Relaxed crystal structures

YHBr2 (P63/mmc), relaxed in HSE06+D3:
{"group": "P6_3/mmc", "cell": {"a": 3.781, "c": 13.659}, "sites": [["Y", "2b", 0, 0, 0.25], ["H", "2c", "1/3", "2/3", 0.25], ["Br", "4f", "1/3", "2/3", 0.6115]]}

SrHBr (P4/nmm), relaxed in HSE06+D3:
{"group": "P4/nmm", "origin": 2, "cell": {"a": 4.165, "c": 7.114}, "sites": [["Sr", "2c", 0.25, 0.25, 0.1874], ["H", "2a", 0.75, 0.25, 0], ["Br", "2c", 0.25, 0.25, 0.6518]]}

CaHBr (P4/nmm), relaxed in HSE06+D3:
{"group": "P4/nmm", "origin": 2, "cell": {"a": 3.823, "c": 7.519}, "sites": [["Ca", "2c", 0.25, 0.25, 0.1682], ["H", "2a", 0.75, 0.25, 0], ["Br", "2c", 0.25, 0.25, 0.6639]]}

SiHBr3 (P63), relaxed in HSE06+D3:
{"group": "P6_3", "cell": {"a": 7.06, "c": 6.671}, "sites": [["Si", "2b", "1/3", "2/3", 0.3435], ["H", "2b", "1/3", "2/3", 0.563], ["Br", "6c", 0.0774, 0.3461, 0.2352]]}

BaBeHBr3 (P21/c), relaxed in HSE06+D3:
{"group": "P2_1/c", "cell": {"a": 8.148, "b": 7.494, "c": 10.613, "beta": 103.59}, "sites": [["Ba", "4e", -0.0075, 0.7591, 0.1035], ["Be", "4e", 0.207, 0.8834, 0.8873], ["H", "4e", 0.0281, 0.8943, 0.868], ["Br", "4e", 0.2556, 0.5991, 0.8863], ["Br", "4e", 0.2577, 0.0474, 0.7279], ["Br", "4e", 0.3146, 0.0073, 0.0686]]}

Cs2BeHBr3 (Pnma), relaxed in HSE06+D3:
{"group": "Pnma", "cell": {"a": 9.778, "b": 7.426, "c": 11.87}, "sites": [["Cs", "4c", 0.6677, 0.25, 0.3689], ["Cs", "4c", 0.9637, 0.25, 0.6937], ["Be", "4c", 0.2409, 0.25, 0.4641], ["H", "4c", 0.2526, 0.25, 0.5814], ["Br", "4c", 0.0242, 0.25, 0.406], ["Br", "8d", 0.3366, 0.0134, 0.3823]]}

Cs3BeHBr4 (C2/m), relaxed in HSE06+D3:
{"group": "C2/m", "cell": {"a": 13.052, "b": 13.834, "c": 9.018, "beta": 130.95}, "sites": [["Cs", "4h", 0, 0.2278, 0.5], ["Cs", "4i", 0.3362, 0, 0.0248], ["Cs", "4g", 0, 0.168, 0], ["Be", "4i", 0.2456, 0, 0.4493], ["H", "4i", 0.2491, 0, 0.2974], ["Br", "4e", 0.25, 0.25, 0], ["Br", "4i", 0.0291, 0, 0.3212], ["Br", "8j", 0.3409, 0.128, 0.6442]]}

Cs2BeHBr3 (P21/c), relaxed in r2SCAN+rVV10:
{"group": "P2_1/c", "cell": {"a": 7.18, "b": 12.671, "c": 9.738, "beta": 90.92}, "sites": [["Cs", "4e", 0.2961, 0.3825, 0.637], ["Cs", "4e", 0.191, 0.6778, 0.9818], ["Be", "4e", 0.2478, 0.3947, 0.2347], ["H", "4e", 0.1105, 0.3218, 0.2711], ["Br", "4e", 0.281, 0.4003, 0.0077], ["Br", "4e", 0.1926, 0.5555, 0.3194], ["Br", "4e", 0.5302, 0.3482, 0.3159]]}

CsBeHBr2 (P212121), relaxed in r2SCAN+rVV10:
{"group": "P2_12_12_1", "cell": {"a": 9.506, "b": 4.534, "c": 12.616}, "sites": [["Cs", "4a", 0.3676, 0.7471, 0.4098], ["Be", "4a", 0.067, 0.1728, 0.2758], ["H", "4a", 1.0422, -0.1454, 0.2686], ["Br", "4a", 0.0829, 0.2553, 0.4458], ["Br", "4a", 0.2656, 0.2513, 0.1934]]}

FrBeHBr2 (P212121), relaxed in HSE06+D3:
{"group": "P2_12_12_1", "cell": {"a": 9.669, "b": 4.497, "c": 12.615}, "sites": [["Fr", "4a", 0.3725, 0.7468, 0.4078], ["Be", "4a", 0.0663, 0.1744, 0.2744], ["H", "4a", 0.0422, 0.8553, 0.2679], ["Br", "4a", 0.0861, 0.2551, 0.443], ["Br", "4a", 0.2581, 0.2514, 0.19]]}

FrBHBr3 (Pnma), relaxed in HSE06+D3:
{"group": "Pnma", "cell": {"a": 11.305, "b": 7.555, "c": 8.014}, "sites": [["Fr", "4c", 0.2349, 0.25, 0.0737], ["B", "4c", 0.0571, 0.25, 0.6292], ["H", "4c", 0.9952, 0.25, 0.5102], ["Br", "4c", 0.2285, 0.25, 0.5547], ["Br", "8d", 0.0264, 0.0313, 0.7687]]}

FrAlHBr3 (Pnma), relaxed in r2SCAN+rVV10:
{"group": "Pnma", "cell": {"a": 11.674, "b": 7.55, "c": 9.315}, "sites": [["Fr", "4c", 0.2087, 0.25, 0.1002], ["Al", "4c", 0.0455, 0.25, 0.644], ["H", "4c", 0.9345, 0.25, 0.5479], ["Br", "4c", 0.2152, 0.25, 0.5115], ["Br", "8d", 0.054, 0.0027, 0.7939]]}

FrAlHBr3 (Pnma), relaxed in HSE06+D3:
{"group": "Pnma", "cell": {"a": 12.263, "b": 7.478, "c": 8.683}, "sites": [["Fr", "4c", 0.1156, 0.25, 0.2417], ["Al", "4c", 0.1161, 0.25, 0.7095], ["H", "4c", 0.201, 0.25, 0.5736], ["Br", "4c", 0.9378, 0.25, 0.6146], ["Br", "8d", 0.1368, 1.001, 0.8676]]}

FrAlHBr3 (P21/c), relaxed in HSE06+D3:
{"group": "P2_1/n", "cell": {"a": 9.868, "b": 11.389, "c": 6.852, "beta": 81.53}, "sites": [["Fr", "4e", 0.2215, 0.1603, 0.2374], ["Al", "4e", 0.692, 0.0914, 0.1934], ["H", "4e", 0.7664, 0.0941, -0.0282], ["Br", "4e", 0.5502, 0.9284, 0.2454], ["Br", "4e", 0.5687, 0.2639, 0.2688], ["Br", "4e", 0.8527, 0.0851, 0.4097]]}

CsBHBr3 (P21/c), relaxed in HSE06+D3:
{"group": "P2_1/n", "cell": {"a": 9.811, "b": 11.138, "c": 6.233, "beta": 85}, "sites": [["Cs", "4e", 0.2365, 0.1406, 0.2555], ["B", "4e", 0.6961, 0.1021, 0.192], ["H", "4e", 0.7368, 0.1094, 0.0059], ["Br", "4e", 0.5883, 0.9499, 0.2452], ["Br", "4e", 0.579, 0.2482, 0.2736], ["Br", "4e", 0.8597, 0.1027, 0.3705]]}

LaHBr2 (P63/mmc), relaxed in HSE06+D3:
{"group": "P6_3/mmc", "cell": {"a": 4.055, "c": 13.554}, "sites": [["La", "2b", 0, 0, 0.25], ["H", "2c", "1/3", "2/3", 0.25], ["Br", "4f", "1/3", "2/3", 0.6075]]}

FrAlHBr3 (P212121), relaxed in HSE06+D3:
{"group": "P2_12_12_1", "cell": {"a": 11.583, "b": 6.798, "c": 9.613}, "sites": [["Fr", "4a", 0.1746, 0.2683, 0.4815], ["Al", "4a", 0.0707, 0.1953, 0.9598], ["H", "4a", 0.0623, -0.014, 0.0314], ["Br", "4a", 0.9218, 0.2478, 0.8022], ["Br", "4a", 0.2471, 0.2249, 0.8455], ["Br", "4a", 0.0675, 0.4443, 0.1262]]}

FrAlHBr3 (P21/c), relaxed in HSE06+D3:
{"group": "P2_1/c", "cell": {"a": 6.842, "b": 9.873, "c": 11.218, "beta": 89.12}, "sites": [["Fr", "4e", 0.2959, 0.2378, 0.1517], ["Al", "4e", 0.1578, 0.6958, 0.0962], ["H", "4e", 0.9464, 0.759, 0.0849], ["Br", "4e", 0.2463, 0.5573, 0.9371], ["Br", "4e", 0.1851, 0.5769, 0.2748], ["Br", "4e", 0.3922, 0.8667, 0.1029]]}
